Relaxed surfaces of SbSiTe3 (R-3)

Miller indices refer to the conventional cell with roughly a = 7.2 Å, c = 21.3 Å. A slab's termination, or an adsorbate's site, needn't be the most stable one. Unless it was free, the lattice is the bulk crystal's, which may come from another functional.

A (0001) slab (4 Sb, 4 Si and 12 Te atoms), relaxed in r2SCAN+D3(BJ):
20
Lattice="7.1994 0 0 -3.5997 6.2349 0 0 0 25.4009" pbc="T T F"
Te 2.383 0 7.127
Te -1.192 2.063 7.127
Te 2.409 4.171 7.127
Si 0 0 7.942
Sb 3.6 2.078 9.077
Sb 0 4.157 9.074
Si 0 0 10.243
Te 1.195 2.072 11.039
Te -2.403 4.164 11.039
Te 1.208 6.234 11.039
Te -1.195 2.085 14.362
Te 2.392 4.158 14.362
Te -1.197 6.228 14.362
Si 0 4.157 15.158
Sb 0 0 16.327
Sb 3.6 2.078 16.324
Si 0 4.157 17.459
Te 1.192 2.093 18.274
Te -2.383 4.156 18.274
Te 1.191 6.22 18.274
